Relaxed structures: LiTlZnSe2

In LiTlZnSe2, one Se atom in 12 (next to 1 Li and 3 Zn) was replaced by S, As or Sb. All runs used one cell of 30 atoms, in which the atoms and the lattice relaxed.

LiTlZnSe2 (P3m1), relaxed in rVV10 (our DFT code):
{"group": "P3m1", "cell": {"a": 4.221, "c": 7.958}, "sites": [["Li", "1a", 0, 0, 0.0025], ["Se", "1a", 0, 0, 0.6651], ["Se", "1c", "2/3", "1/3", 0.0869], ["Tl", "1b", "1/3", "2/3", 0.3476], ["Zn", "1c", "2/3", "1/3", 0.7696]]}

LiTlZnSe2 (P3m1), relaxed in vdW-DF3-opt1 (Quantum ESPRESSO):
{"group": "P3m1", "cell": {"a": 4.141, "c": 7.825}, "sites": [["Li", "1a", 0, 0, 0.0002], ["Se", "1a", 0, 0, 0.6656], ["Se", "1c", "2/3", "1/3", 0.0882], ["Tl", "1b", "1/3", "2/3", 0.3473], ["Zn", "1c", "2/3", "1/3", 0.7704]]}

S substituting for Se (next to 1 Li and 3 Zn) in LiTlZnSe2 (P3m1), 1 in 12, relaxed in r2SCAN+rVV10 (our DFT code):
{"group": "P31m", "cell": {"a": 7.134, "c": 15.806}, "sites": [["Li", "1a", 0, 0, 0.0008], ["Li", "1a", 0, 0, 0.4985], ["Li", "2b", "1/3", "2/3", 0.0002], ["Li", "2b", "1/3", "2/3", 0.498], ["S", "1a", 0, 0, 0.342], ["Se", "1a", 0, 0, 0.836], ["Se", "2b", "1/3", "2/3", 0.334], ["Se", "2b", "1/3", "2/3", 0.8352], ["Se", "3c", 0, 0.665, 0.044], ["Se", "3c", 0, 0.6668, 0.5417], ["Tl", "3c", 0, 0.3293, 0.1737], ["Tl", "3c", 0, 0.3329, 0.6713], ["Zn", "3c", 0, 0.6661, 0.8863], ["Zn", "3c", 0, 0.6762, 0.3839]]}

S substituting for Se (next to 1 Li and 3 Zn) in LiTlZnSe2 (P3m1), 1 in 12, relaxed in rVV10 (our DFT code):
{"group": "P31m", "cell": {"a": 7.276, "c": 15.9}, "sites": [["Li", "1a", 0, 0, 0.0021], ["Li", "1a", 0, 0, 0.499], ["Li", "2b", "1/3", "2/3", 0.0016], ["Li", "2b", "1/3", "2/3", 0.4992], ["S", "1a", 0, 0, 0.34], ["Se", "1a", 0, 0, 0.8335], ["Se", "2b", "1/3", "2/3", 0.3316], ["Se", "2b", "1/3", "2/3", 0.8326], ["Se", "3c", 0, 0.665, 0.0445], ["Se", "3c", 0, 0.6668, 0.5422], ["Tl", "3c", 0, 0.3292, 0.1754], ["Tl", "3c", 0, 0.3327, 0.6728], ["Zn", "3c", 0, 0.666, 0.8855], ["Zn", "3c", 0, 0.6766, 0.3831]]}

As substituting for Se (next to 1 Li and 3 Zn) in LiTlZnSe2 (P3m1), 1 in 12, relaxed in r2SCAN+rVV10 (our DFT code):
{"group": "P31m", "cell": {"a": 7.184, "c": 15.507}, "sites": [["As", "1a", 0, 0, 0.3255], ["Li", "1a", 0, 0, 0.0038], ["Li", "1a", 0, 0, 0.4988], ["Li", "2b", "1/3", "2/3", 0.0051], ["Li", "2b", "1/3", "2/3", 0.4974], ["Se", "1a", 0, 0, 0.8352], ["Se", "2b", "1/3", "2/3", 0.3314], ["Se", "2b", "1/3", "2/3", 0.8354], ["Se", "3c", 0, 0.666, 0.0465], ["Se", "3c", 0, 0.6669, 0.5409], ["Tl", "3c", 0, 0.3253, 0.1805], ["Tl", "3c", 0, 0.3338, 0.6715], ["Zn", "3c", 0, 0.6665, 0.8868], ["Zn", "3c", 0, 0.677, 0.3781]]}

As substituting for Se (next to 1 Li and 3 Zn) in LiTlZnSe2 (P3m1), 1 in 12, relaxed in rVV10 (our DFT code):
{"group": "P31m", "cell": {"a": 7.323, "c": 15.696}, "sites": [["As", "1a", 0, 0, 0.3251], ["Li", "1a", 0, 0, 0.0041], ["Li", "1a", 0, 0, 0.5026], ["Li", "2b", "1/3", "2/3", 0.0051], ["Li", "2b", "1/3", "2/3", 0.4991], ["Se", "1a", 0, 0, 0.8326], ["Se", "2b", "1/3", "2/3", 0.3309], ["Se", "2b", "1/3", "2/3", 0.8327], ["Se", "3c", 0, 0.6658, 0.0458], ["Se", "3c", 0, 0.6668, 0.5424], ["Tl", "3c", 0, 0.3277, 0.1801], ["Tl", "3c", 0, 0.334, 0.6729], ["Zn", "3c", 0, 0.6663, 0.8855], ["Zn", "3c", 0, 0.678, 0.3782]]}

As substituting for Se (next to 1 Li and 3 Zn) in LiTlZnSe2 (P3m1), 1 in 12, relaxed in vdW-DF3-opt1 (Quantum ESPRESSO):
{"group": "P31m", "cell": {"a": 7.186, "c": 15.383}, "sites": [["As", "1a", 0, 0, 0.324], ["Li", "1a", 0, 0, 0.0036], ["Li", "1a", 0, 0, 0.4996], ["Li", "2b", "1/3", "2/3", 0.0045], ["Li", "2b", "1/3", "2/3", 0.498], ["Se", "1a", 0, 0, 0.8329], ["Se", "2b", "1/3", "2/3", 0.33], ["Se", "2b", "1/3", "2/3", 0.833], ["Se", "3c", 0, 0.6657, 0.0472], ["Se", "3c", 0, 0.6667, 0.5426], ["Tl", "3c", 0, 0.3262, 0.1809], ["Tl", "3c", 0, 0.3337, 0.6728], ["Zn", "3c", 0, 0.6665, 0.8862], ["Zn", "3c", 0, 0.677, 0.3783]]}

Sb substituting for Se (next to 1 Li and 3 Zn) in LiTlZnSe2 (P3m1), 1 in 12, spin-polarized, relaxed in r2SCAN+rVV10 (our DFT code):
{"group": "P31m", "cell": {"a": 7.24, "c": 15.573}, "sites": [["Li", "1a", 0, 0, 0.0027], ["Li", "1a", 0, 0, 0.506], ["Li", "2b", "1/3", "2/3", 0.0029], ["Li", "2b", "1/3", "2/3", 0.5], ["Sb", "1a", 0, 0, 0.3221], ["Se", "1a", 0, 0, 0.8344], ["Se", "2b", "1/3", "2/3", 0.3331], ["Se", "2b", "1/3", "2/3", 0.8345], ["Se", "3c", 0, 0.6655, 0.5431], ["Se", "3c", 0, 0.6669, 0.044], ["Tl", "3c", 0, 0.3338, 0.1763], ["Tl", "3c", 0, 0.3344, 0.6731], ["Zn", "3c", 0, 0.6603, 0.3813], ["Zn", "3c", 0, 0.6667, 0.8851]]}

Sb substituting for Se (next to 1 Li and 3 Zn) in LiTlZnSe2 (P3m1), 1 in 12, spin-polarized, relaxed in rVV10 (our DFT code):
{"group": "P31m", "cell": {"a": 7.378, "c": 15.754}, "sites": [["Li", "1a", 0, 0, 0.0032], ["Li", "1a", 0, 0, 0.5095], ["Li", "2b", "1/3", "2/3", 0.0031], ["Li", "2b", "1/3", "2/3", 0.5015], ["Sb", "1a", 0, 0, 0.3216], ["Se", "1a", 0, 0, 0.832], ["Se", "2b", "1/3", "2/3", 0.3321], ["Se", "2b", "1/3", "2/3", 0.832], ["Se", "3c", 0, 0.6654, 0.5444], ["Se", "3c", 0, 0.6668, 0.0436], ["Tl", "3c", 0, 0.3349, 0.6743], ["Tl", "3c", 0, 0.3356, 0.1762], ["Zn", "3c", 0, 0.6619, 0.3812], ["Zn", "3c", 0, 0.6667, 0.884]]}
